Relaxed structures from a DFT study of interstitial O at the 1/2⟨110⟩ edge dislocation in Cu (Fm-3m)

They can include metastable forms and reference structures, such as a clean host or a free molecule. Learned potentials proposed many of the starting structures, and made any amorphous part.

The defect in the dipole's cell (Cu744O), relaxed in PBEsol with the first 496 atoms held:
745
Lattice="39.2928 0 0 0.0652 24.6673 2.1821 0 0 8.7284" pbc="T T T"
Cu 5.089 1.185 0.643
Cu 7.713 1.241 0.63
Cu 12.999 1.242 0.629
Cu 15.63 1.194 0.639
Cu 10.354 1.254 0.627
Cu 18.799 7.198 0.646
Cu 33.928 0.782 0.716
Cu 36.534 0.855 0.705
Cu 39.145 0.963 0.687
Cu 2.47 1.083 0.664
Cu 4.413 7.314 0.707
Cu 16.393 7.328 0.745
Cu 6.801 7.376 0.841
Cu 14.007 7.36 0.882
Cu 9.194 7.347 0.952
Cu 11.606 7.337 0.968
Cu 11.69 3.262 1.247
Cu 1.09 3.043 1.344
Cu 3.714 3.163 1.313
Cu 6.355 3.248 1.277
Cu 14.358 3.248 1.267
Cu 17.007 3.177 1.303
Cu 9.016 3.266 1.251
Cu 25.071 9.005 1.345
Cu 27.552 8.967 1.328
Cu 30.038 8.955 1.322
Cu 32.524 8.962 1.328
Cu 35.009 8.998 1.342
Cu 32.599 2.797 1.386
Cu 35.184 2.846 1.381
Cu 37.776 2.931 1.367
Cu 22.6 9.085 1.366
Cu 37.483 9.075 1.36
Cu 0.648 9.191 1.385
Cu 20.147 9.207 1.397
Cu 3.089 9.328 1.43
Cu 17.708 9.346 1.448
Cu 34.923 15.206 1.37
Cu 37.361 15.303 1.44
Cu 5.526 9.432 1.498
Cu 15.269 9.433 1.52
Cu 0.508 15.44 1.487
Cu 2.964 15.559 1.514
Cu 5.437 15.64 1.531
Cu 15.375 15.643 1.532
Cu 7.921 15.679 1.546
Cu 12.893 15.679 1.548
Cu 10.399 9.442 1.607
Cu 12.832 9.444 1.587
Cu 7.966 9.455 1.571
Cu 10.407 15.689 1.554
Cu 10.356 5.27 1.825
Cu 13.034 5.269 1.841
Cu 4.961 5.233 1.935
Cu 15.742 5.24 1.909
Cu 7.671 5.276 1.856
Cu 21.044 5.02 2.031
Cu 38.989 5.01 2.039
Cu 2.3 5.124 2.001
Cu 18.425 5.138 1.986
Cu 28.745 4.833 2.072
Cu 31.298 4.831 2.073
Cu 33.853 4.858 2.071
Cu 36.414 4.918 2.061
Cu 31.277 11.031 2.054
Cu 33.744 11.046 2.075
Cu 36.209 11.102 2.103
Cu 38.665 11.208 2.132
Cu 1.818 11.341 2.164
Cu 18.982 11.357 2.171
Cu 4.266 11.46 2.203
Cu 6.72 11.522 2.248
Cu 16.533 11.468 2.212
Cu 36.041 17.319 2.158
Cu 38.456 17.451 2.243
Cu 35.344 23.451 2.234
Cu 37.963 23.549 2.213
Cu 1.288 23.669 2.191
Cu 3.9 23.779 2.171
Cu 6.506 23.856 2.16
Cu 9.114 23.892 2.158
Cu 11.727 23.894 2.159
Cu 14.338 23.862 2.16
Cu 9.175 11.532 2.286
Cu 11.625 11.528 2.291
Cu 14.078 11.518 2.26
Cu 1.626 17.575 2.27
Cu 4.123 17.67 2.273
Cu 6.636 17.729 2.274
Cu 14.188 17.732 2.275
Cu 9.154 17.755 2.276
Cu 11.671 17.755 2.277
Cu 3.779 1.138 2.835
Cu 6.399 1.22 2.817
Cu 14.316 1.224 2.814
Cu 9.031 1.251 2.81
Cu 11.678 1.251 2.809
Cu 24.998 6.94 2.784
Cu 27.512 6.899 2.781
Cu 30.03 6.886 2.78
Cu 32.547 6.896 2.782
Cu 35.064 6.934 2.784
Cu 22.495 7.017 2.787
Cu 37.572 7.008 2.784
Cu 0.765 7.115 2.794
Cu 20.02 7.13 2.805
Cu 3.209 7.248 2.841
Cu 32.5 13.112 2.784
Cu 34.956 13.138 2.828
Cu 35.231 0.814 2.894
Cu 37.838 0.906 2.879
Cu 1.16 1.023 2.858
Cu 17.591 7.269 2.869
Cu 37.408 13.226 2.871
Cu 0.561 13.357 2.907
Cu 3.01 13.484 2.937
Cu 5.608 7.36 2.953
Cu 15.2 7.36 2.996
Cu 5.47 13.57 2.965
Cu 7.936 13.607 2.993
Cu 10.403 13.612 3.007
Cu 12.869 13.604 2.997
Cu 15.334 13.572 2.97
Cu 0.148 19.567 3.039
Cu 2.738 19.674 3.008
Cu 5.306 19.753 2.991
Cu 7.864 19.8 2.985
Cu 10.417 19.815 2.985
Cu 12.971 19.803 2.987
Cu 12.81 7.347 3.118
Cu 7.995 7.365 3.088
Cu 36.807 19.45 3.092
Cu 10.399 7.336 3.155
Cu 7.683 3.263 3.444
Cu 10.353 3.264 3.428
Cu 13.026 3.259 3.437
Cu 39.077 2.984 3.539
Cu 2.4 3.104 3.512
Cu 5.032 3.214 3.477
Cu 15.685 3.222 3.467
Cu 23.833 9.04 3.537
Cu 26.311 8.982 3.518
Cu 28.795 8.958 3.506
Cu 31.281 8.956 3.506
Cu 33.767 8.975 3.517
Cu 36.248 9.031 3.533
Cu 33.703 15.189 3.514
Cu 33.891 2.817 3.567
Cu 36.479 2.884 3.558
Cu 21.371 9.142 3.562
Cu 38.715 9.129 3.553
Cu 1.87 9.259 3.587
Cu 18.926 9.278 3.602
Cu 4.307 9.389 3.643
Cu 36.143 15.245 3.589
Cu 38.58 15.371 3.648
Cu 14.05 9.445 3.74
Cu 16.489 9.4 3.664
Cu 6.747 9.452 3.719
Cu 1.733 15.503 3.684
Cu 4.199 15.605 3.705
Cu 6.678 15.664 3.721
Cu 9.164 15.687 3.733
Cu 11.65 15.686 3.735
Cu 14.135 15.665 3.723
Cu 38.032 21.527 3.731
Cu 1.356 21.648 3.703
Cu 3.956 21.751 3.683
Cu 6.545 21.821 3.673
Cu 14.296 21.827 3.674
Cu 9.128 21.856 3.671
Cu 11.711 21.858 3.672
Cu 9.183 9.448 3.778
Cu 11.615 9.441 3.786
Cu 35.399 21.422 3.766
Cu 9.018 5.274 4.016
Cu 11.693 5.269 4.009
Cu 17.093 5.196 4.133
Cu 6.315 5.265 4.074
Cu 14.385 5.262 4.051
Cu 35.132 4.884 4.25
Cu 37.699 4.961 4.234
Cu 0.993 5.065 4.204
Cu 19.741 5.077 4.194
Cu 3.622 5.183 4.154
Cu 30.044 11.031 4.232
Cu 32.511 11.035 4.245
Cu 30.021 4.828 4.255
Cu 32.575 4.841 4.255
Cu 34.978 11.068 4.271
Cu 37.438 11.149 4.3
Cu 0.595 11.273 4.329
Cu 34.846 17.277 4.274
Cu 5.203 23.822 4.347
Cu 7.809 23.879 4.34
Cu 10.42 23.897 4.341
Cu 13.033 23.882 4.341
Cu 3.041 11.406 4.365
Cu 17.758 11.419 4.373
Cu 5.492 11.499 4.407
Cu 15.305 11.501 4.418
Cu 37.243 17.382 4.391
Cu 0.389 17.517 4.444
Cu 36.653 23.495 4.406
Cu 39.272 23.609 4.384
Cu 2.595 23.727 4.363
Cu 7.948 11.531 4.452
Cu 10.4 11.53 4.475
Cu 12.851 11.526 4.461
Cu 2.872 17.626 4.455
Cu 5.379 17.704 4.455
Cu 7.895 17.745 4.457
Cu 12.93 17.747 4.459
Cu 10.413 17.758 4.459
Cu 2.47 1.083 5.029
Cu 5.089 1.185 5.007
Cu 7.713 1.241 4.994
Cu 12.999 1.242 4.993
Cu 15.63 1.194 5.003
Cu 10.354 1.254 4.991
Cu 26.254 6.915 4.964
Cu 28.771 6.889 4.962
Cu 31.288 6.888 4.963
Cu 33.806 6.911 4.966
Cu 23.744 6.974 4.967
Cu 36.32 6.966 4.966
Cu 21.253 7.069 4.975
Cu 38.819 7.058 4.969
Cu 1.993 7.179 4.992
Cu 18.799 7.198 5.011
Cu 33.728 13.119 4.987
Cu 36.183 13.174 5.033
Cu 33.928 0.782 5.08
Cu 36.534 0.855 5.07
Cu 39.145 0.963 5.051
Cu 4.413 7.314 5.071
Cu 16.393 7.328 5.109
Cu 38.631 13.289 5.072
Cu 1.784 13.423 5.105
Cu 4.239 13.533 5.133
Cu 16.565 13.54 5.136
Cu 6.801 7.376 5.206
Cu 14.007 7.36 5.246
Cu 6.703 13.594 5.162
Cu 9.17 13.612 5.185
Cu 11.636 13.61 5.187
Cu 14.101 13.593 5.167
Cu 38.132 19.508 5.243
Cu 1.447 19.623 5.204
Cu 4.023 19.717 5.18
Cu 6.586 19.781 5.169
Cu 9.141 19.811 5.166
Cu 11.694 19.812 5.167
Cu 14.249 19.785 5.171
Cu 9.194 7.347 5.316
Cu 11.606 7.337 5.332
Cu 35.464 19.403 5.313
Cu 6.355 3.248 5.641
Cu 14.358 3.248 5.632
Cu 9.016 3.266 5.615
Cu 11.69 3.262 5.612
Cu 35.184 2.846 5.746
Cu 37.776 2.931 5.731
Cu 1.09 3.043 5.708
Cu 3.714 3.163 5.677
Cu 17.007 3.177 5.668
Cu 25.071 9.005 5.709
Cu 27.552 8.967 5.693
Cu 30.038 8.955 5.686
Cu 32.524 8.962 5.692
Cu 35.009 8.998 5.707
Cu 22.6 9.085 5.73
Cu 37.483 9.075 5.724
Cu 34.923 15.206 5.734
Cu 32.599 2.797 5.75
Cu 0.648 9.191 5.75
Cu 20.147 9.207 5.761
Cu 3.089 9.328 5.794
Cu 17.708 9.346 5.812
Cu 37.361 15.303 5.804
Cu 5.526 9.432 5.862
Cu 15.269 9.433 5.884
Cu 7.966 9.455 5.936
Cu 0.508 15.44 5.851
Cu 2.964 15.559 5.878
Cu 5.437 15.64 5.896
Cu 15.375 15.643 5.896
Cu 7.921 15.679 5.91
Cu 10.407 15.689 5.918
Cu 12.893 15.679 5.912
Cu 36.717 21.469 5.93
Cu 39.343 21.589 5.898
Cu 2.658 21.703 5.874
Cu 5.251 21.791 5.859
Cu 7.837 21.843 5.854
Cu 13.003 21.847 5.855
Cu 10.42 21.861 5.854
Cu 10.399 9.442 5.971
Cu 12.832 9.444 5.951
Cu 7.671 5.276 6.22
Cu 10.356 5.27 6.189
Cu 13.034 5.268 6.205
Cu 18.425 5.138 6.35
Cu 4.961 5.233 6.299
Cu 15.742 5.24 6.273
Cu 28.745 4.833 6.436
Cu 31.298 4.831 6.437
Cu 33.853 4.858 6.435
Cu 36.414 4.918 6.425
Cu 21.044 5.02 6.395
Cu 38.989 5.01 6.403
Cu 2.3 5.124 6.365
Cu 31.277 11.031 6.418
Cu 33.744 11.046 6.439
Cu 36.209 11.102 6.468
Cu 38.665 11.208 6.496
Cu 1.818 11.341 6.528
Cu 18.982 11.357 6.535
Cu 36.041 17.319 6.522
Cu 3.9 23.779 6.536
Cu 6.506 23.856 6.524
Cu 9.114 23.892 6.523
Cu 11.727 23.894 6.523
Cu 14.338 23.862 6.525
Cu 4.266 11.46 6.567
Cu 6.72 11.522 6.612
Cu 9.175 11.532 6.65
Cu 14.078 11.518 6.624
Cu 16.533 11.468 6.577
Cu 38.456 17.451 6.607
Cu 1.626 17.575 6.634
Cu 4.123 17.67 6.637
Cu 6.636 17.729 6.638
Cu 14.188 17.732 6.639
Cu 9.154 17.755 6.641
Cu 11.671 17.755 6.642
Cu 35.344 23.451 6.598
Cu 37.963 23.549 6.577
Cu 1.288 23.669 6.555
Cu 11.625 11.528 6.655
Cu 24.998 6.94 7.148
Cu 27.512 6.899 7.145
Cu 30.03 6.886 7.144
Cu 32.547 6.896 7.146
Cu 35.064 6.934 7.148
Cu 37.572 7.008 7.148
Cu 32.5 13.112 7.148
Cu 37.838 0.906 7.243
Cu 1.16 1.023 7.222
Cu 3.779 1.138 7.199
Cu 6.399 1.22 7.181
Cu 14.316 1.224 7.178
Cu 9.031 1.251 7.173
Cu 11.678 1.251 7.173
Cu 22.495 7.017 7.151
Cu 0.765 7.115 7.157
Cu 20.02 7.13 7.168
Cu 3.209 7.248 7.204
Cu 17.591 7.269 7.233
Cu 34.956 13.138 7.192
Cu 37.408 13.226 7.235
Cu 35.231 0.814 7.258
Cu 5.608 7.36 7.316
Cu 0.561 13.357 7.271
Cu 3.01 13.484 7.302
Cu 5.47 13.57 7.33
Cu 15.334 13.572 7.334
Cu 7.864 19.8 7.349
Cu 10.417 19.815 7.349
Cu 15.2 7.36 7.36
Cu 7.936 13.607 7.357
Cu 10.403 13.612 7.371
Cu 12.869 13.604 7.362
Cu 0.148 19.567 7.403
Cu 2.738 19.674 7.372
Cu 5.306 19.753 7.355
Cu 12.971 19.803 7.351
Cu 10.399 7.336 7.519
Cu 12.809 7.347 7.482
Cu 7.995 7.365 7.452
Cu 36.807 19.45 7.456
Cu 5.032 3.214 7.841
Cu 15.685 3.222 7.83
Cu 7.683 3.263 7.808
Cu 10.353 3.264 7.792
Cu 13.026 3.259 7.801
Cu 33.891 2.817 7.931
Cu 36.479 2.884 7.921
Cu 39.077 2.984 7.902
Cu 2.4 3.104 7.875
Cu 23.833 9.04 7.901
Cu 26.311 8.982 7.882
Cu 28.795 8.958 7.869
Cu 31.281 8.956 7.869
Cu 33.767 8.975 7.881
Cu 36.248 9.031 7.896
Cu 21.371 9.142 7.926
Cu 38.715 9.129 7.917
Cu 33.703 15.189 7.878
Cu 1.87 9.259 7.951
Cu 18.926 9.278 7.965
Cu 4.307 9.389 8.007
Cu 16.489 9.4 8.028
Cu 36.143 15.245 7.954
Cu 38.58 15.371 8.013
Cu 1.733 15.503 8.049
Cu 3.956 21.751 8.048
Cu 6.545 21.821 8.037
Cu 14.296 21.827 8.038
Cu 9.128 21.856 8.036
Cu 11.711 21.858 8.036
Cu 9.183 9.448 8.142
Cu 14.05 9.445 8.104
Cu 6.747 9.452 8.083
Cu 4.199 15.605 8.07
Cu 6.678 15.664 8.086
Cu 9.164 15.687 8.098
Cu 11.65 15.686 8.099
Cu 14.135 15.665 8.088
Cu 35.399 21.422 8.13
Cu 38.032 21.527 8.095
Cu 1.356 21.648 8.067
Cu 11.615 9.441 8.15
Cu 6.315 5.265 8.438
Cu 9.018 5.274 8.38
Cu 11.693 5.269 8.373
Cu 14.385 5.262 8.414
Cu 3.622 5.183 8.518
Cu 17.093 5.196 8.497
Cu 30.021 4.828 8.618
Cu 32.575 4.841 8.619
Cu 35.132 4.884 8.613
Cu 37.699 4.961 8.597
Cu 0.993 5.065 8.568
Cu 19.741 5.077 8.558
Cu 30.044 11.031 8.596
Cu 32.511 11.035 8.608
Cu 34.978 11.068 8.635
Cu 34.846 17.277 8.638
Cu 37.438 11.149 8.663
Cu 0.595 11.273 8.693
Cu 3.041 11.406 8.729
Cu 17.758 11.419 8.737
Cu 39.272 23.609 8.749
Cu 2.595 23.727 8.727
Cu 5.203 23.822 8.711
Cu 7.809 23.879 8.705
Cu 10.42 23.897 8.706
Cu 13.033 23.882 8.706
Cu 5.492 11.499 8.771
Cu 7.948 11.531 8.816
Cu 10.4 11.53 8.839
Cu 12.851 11.526 8.825
Cu 15.305 11.501 8.782
Cu 37.243 17.382 8.756
Cu 0.389 17.517 8.809
Cu 2.872 17.626 8.82
Cu 5.379 17.704 8.82
Cu 7.895 17.745 8.822
Cu 12.93 17.747 8.823
Cu 10.413 17.758 8.824
Cu 36.653 23.495 8.771
Cu 26.254 6.915 9.328
Cu 28.771 6.889 9.326
Cu 31.288 6.888 9.327
Cu 33.806 6.911 9.329
Cu 23.744 6.974 9.331
Cu 36.32 6.966 9.33
Cu 21.253 7.069 9.338
Cu 38.819 7.058 9.332
Cu 1.993 7.179 9.356
Cu 33.728 13.119 9.352
Cu 36.183 13.174 9.398
Cu 38.631 13.289 9.437
Cu 1.784 13.423 9.47
Cu 4.239 13.533 9.498
Cu 16.565 13.54 9.501
Cu 6.703 13.594 9.527
Cu 9.17 13.612 9.549
Cu 14.101 13.593 9.532
Cu 4.023 19.717 9.545
Cu 6.586 19.781 9.534
Cu 9.141 19.811 9.531
Cu 11.694 19.812 9.532
Cu 14.249 19.785 9.536
Cu 11.636 13.61 9.552
Cu 38.132 19.508 9.608
Cu 1.447 19.623 9.568
Cu 35.464 19.403 9.677
Cu 2.658 21.703 10.239
Cu 5.251 21.791 10.224
Cu 7.837 21.843 10.218
Cu 13.003 21.847 10.22
Cu 10.42 21.861 10.219
Cu 36.717 21.469 10.295
Cu 39.343 21.589 10.263
Cu 26.099 0.791 0.709
Cu 28.714 0.761 0.713
Cu 31.325 0.756 0.718
Cu 23.488 0.868 0.697
Cu 20.87 0.979 0.678
Cu 18.248 1.1 0.66
Cu 19.638 3.058 1.336
Cu 27.433 2.805 1.382
Cu 30.017 2.787 1.384
Cu 22.251 2.943 1.36
Cu 24.847 2.854 1.375
Cu 25.181 15.192 1.362
Cu 22.732 15.291 1.426
Cu 20.297 15.447 1.478
Cu 17.844 15.565 1.507
Cu 28.844 17.308 1.915
Cu 31.259 17.292 1.931
Cu 26.439 17.266 1.994
Cu 33.654 17.266 2.026
Cu 23.626 4.926 2.055
Cu 26.189 4.864 2.067
Cu 28.811 11.034 2.054
Cu 23.883 11.106 2.107
Cu 26.346 11.051 2.076
Cu 21.428 11.216 2.137
Cu 24.043 17.268 2.135
Cu 21.635 17.453 2.226
Cu 27.455 23.419 2.243
Cu 24.807 23.459 2.226
Cu 22.172 23.571 2.206
Cu 19.549 23.69 2.187
Cu 16.941 23.793 2.17
Cu 19.176 17.582 2.256
Cu 16.69 17.675 2.267
Cu 30.097 23.4 2.251
Cu 32.729 23.405 2.25
O 24.829 20.226 2.391
Cu 16.938 1.153 2.831
Cu 25.143 13.138 2.828
Cu 27.597 13.12 2.781
Cu 30.048 13.113 2.765
Cu 24.794 0.828 2.887
Cu 27.411 0.778 2.897
Cu 30.025 0.761 2.902
Cu 32.631 0.767 2.901
Cu 22.176 0.925 2.873
Cu 19.558 1.042 2.853
Cu 22.689 13.227 2.87
Cu 20.242 13.365 2.905
Cu 17.793 13.492 2.938
Cu 20.635 19.58 3.021
Cu 18.076 19.685 3.001
Cu 15.522 19.761 2.991
Cu 23.147 19.391 3.086
Cu 28.825 19.381 3.249
Cu 31.443 19.367 3.231
Cu 34.12 19.374 3.171
Cu 26.311 19.319 3.34
Cu 20.946 2.999 3.532
Cu 18.323 3.122 3.503
Cu 26.4 15.197 3.506
Cu 28.834 15.206 3.457
Cu 31.268 15.191 3.461
Cu 26.141 2.825 3.563
Cu 28.726 2.793 3.567
Cu 31.311 2.792 3.569
Cu 23.55 2.895 3.552
Cu 23.956 15.234 3.585
Cu 21.517 15.37 3.639
Cu 19.072 15.511 3.675
Cu 16.611 15.61 3.702
Cu 22.071 21.553 3.731
Cu 19.466 21.668 3.702
Cu 16.876 21.764 3.683
Cu 27.488 21.423 3.832
Cu 30.12 21.395 3.821
Cu 32.764 21.383 3.801
Cu 24.755 21.503 3.888
Cu 27.641 17.305 4.13
Cu 30.058 17.299 4.095
Cu 24.908 4.89 4.245
Cu 22.338 4.971 4.227
Cu 27.578 11.042 4.244
Cu 25.237 17.269 4.248
Cu 32.461 17.275 4.151
Cu 27.467 4.846 4.252
Cu 25.114 11.074 4.274
Cu 22.654 11.157 4.304
Cu 20.204 11.285 4.335
Cu 15.639 23.833 4.347
Cu 22.844 17.361 4.388
Cu 20.408 17.52 4.429
Cu 17.936 17.634 4.445
Cu 26.146 23.448 4.427
Cu 28.789 23.421 4.435
Cu 31.419 23.403 4.437
Cu 34.04 23.423 4.427
Cu 23.475 23.525 4.405
Cu 20.856 23.632 4.379
Cu 18.244 23.745 4.361
Cu 15.439 17.707 4.453
Cu 28.824 13.113 4.95
Cu 20.868 0.98 5.045
Cu 18.248 1.099 5.024
Cu 26.371 13.127 4.984
Cu 31.275 13.109 4.952
Cu 23.915 13.176 5.033
Cu 26.098 0.78 5.068
Cu 28.714 0.757 5.08
Cu 31.328 0.758 5.084
Cu 23.489 0.857 5.058
Cu 21.464 13.292 5.071
Cu 19.019 13.434 5.103
Cu 21.947 19.512 5.221
Cu 19.356 19.635 5.191
Cu 16.797 19.727 5.176
Cu 24.71 19.397 5.365
Cu 30.124 19.371 5.429
Cu 32.777 19.365 5.388
Cu 27.499 19.378 5.47
Cu 30.054 15.196 5.634
Cu 24.846 2.848 5.739
Cu 27.431 2.8 5.744
Cu 30.017 2.785 5.75
Cu 22.252 2.94 5.723
Cu 19.637 3.059 5.701
Cu 25.179 15.205 5.731
Cu 27.622 15.199 5.653
Cu 32.485 15.186 5.665
Cu 22.735 15.295 5.8
Cu 20.298 15.446 5.841
Cu 17.844 15.566 5.872
Cu 23.39 21.477 5.929
Cu 20.77 21.605 5.893
Cu 18.17 21.718 5.872
Cu 15.584 21.801 5.86
Cu 26.118 21.39 5.983
Cu 28.799 21.398 6.007
Cu 31.443 21.384 5.996
Cu 34.084 21.394 5.968
Cu 28.854 17.297 6.283
Cu 31.264 17.29 6.294
Cu 23.626 4.924 6.419
Cu 26.189 4.862 6.431
Cu 28.812 11.031 6.416
Cu 26.346 11.051 6.439
Cu 26.444 17.282 6.353
Cu 33.656 17.265 6.391
Cu 23.882 11.106 6.47
Cu 21.427 11.215 6.501
Cu 24.052 17.306 6.5
Cu 16.942 23.793 6.535
Cu 21.632 17.45 6.591
Cu 19.177 17.582 6.62
Cu 16.69 17.675 6.631
Cu 24.807 23.447 6.575
Cu 27.458 23.411 6.605
Cu 30.103 23.403 6.62
Cu 32.73 23.406 6.616
Cu 22.166 23.567 6.571
Cu 19.55 23.687 6.551
Cu 27.6 13.112 7.142
Cu 30.05 13.111 7.128
Cu 24.795 0.817 7.25
Cu 22.182 0.917 7.231
Cu 19.559 1.041 7.217
Cu 16.939 1.152 7.195
Cu 25.142 13.134 7.19
Cu 22.687 13.222 7.235
Cu 27.402 0.765 7.253
Cu 30.018 0.751 7.263
Cu 32.629 0.765 7.266
Cu 20.242 13.367 7.269
Cu 17.793 13.493 7.302
Cu 23.226 19.448 7.371
Cu 20.636 19.575 7.374
Cu 18.074 19.684 7.364
Cu 15.521 19.76 7.355
Cu 34.119 19.374 7.535
Cu 26.093 19.37 7.571
Cu 28.799 19.37 7.615
Cu 31.442 19.366 7.594
Cu 28.839 15.195 7.82
Cu 31.269 15.192 7.826
Cu 26.14 2.822 7.925
Cu 28.724 2.79 7.929
Cu 31.308 2.788 7.931
Cu 23.551 2.892 7.915
Cu 20.947 2.998 7.895
Cu 18.324 3.121 7.867
Cu 23.955 15.229 7.943
Cu 26.408 15.179 7.861
Cu 21.519 15.374 8.004
Cu 19.074 15.511 8.04
Cu 16.876 21.764 8.047
Cu 16.611 15.609 8.066
Cu 24.734 21.412 8.089
Cu 27.45 21.382 8.15
Cu 22.075 21.541 8.079
Cu 19.467 21.665 8.063
Cu 30.114 21.387 8.184
Cu 32.764 21.382 8.167
Cu 27.645 17.289 8.485
Cu 30.058 17.298 8.46
Cu 32.461 17.276 8.516
Cu 27.467 4.845 8.616
Cu 24.909 4.89 8.609
Cu 22.339 4.97 8.591
Cu 27.579 11.039 8.607
Cu 25.114 11.071 8.638
Cu 25.266 17.223 8.598
Cu 22.653 11.155 8.668
Cu 20.203 11.285 8.699
Cu 22.856 17.38 8.73
Cu 20.857 23.629 8.742
Cu 18.245 23.744 8.724
Cu 15.639 23.833 8.711
Cu 20.412 17.52 8.792
Cu 17.937 17.633 8.808
Cu 15.439 17.707 8.817
Cu 26.122 23.418 8.764
Cu 28.774 23.4 8.792
Cu 31.415 23.4 8.801
Cu 34.04 23.423 8.791
Cu 23.494 23.5 8.751
Cu 26.372 13.12 9.347
Cu 28.825 13.112 9.314
Cu 31.274 13.111 9.317
Cu 23.914 13.172 9.396
Cu 21.463 13.291 9.434
Cu 24.467 19.295 9.449
Cu 19.019 13.435 9.468
Cu 16.797 19.727 9.541
Cu 21.906 19.511 9.559
Cu 19.352 19.634 9.552
Cu 27.492 19.356 9.767
Cu 30.123 19.372 9.786
Cu 32.775 19.366 9.753
Cu 27.621 15.193 10.016
Cu 30.051 15.201 10
Cu 32.484 15.187 10.029
Cu 23.339 21.51 10.248
Cu 18.172 21.719 10.237
Cu 15.585 21.801 10.224
Cu 26.178 21.435 10.268
Cu 34.083 21.394 10.332
Cu 20.767 21.608 10.258
Cu 28.778 21.388 10.361
Cu 31.435 21.384 10.359
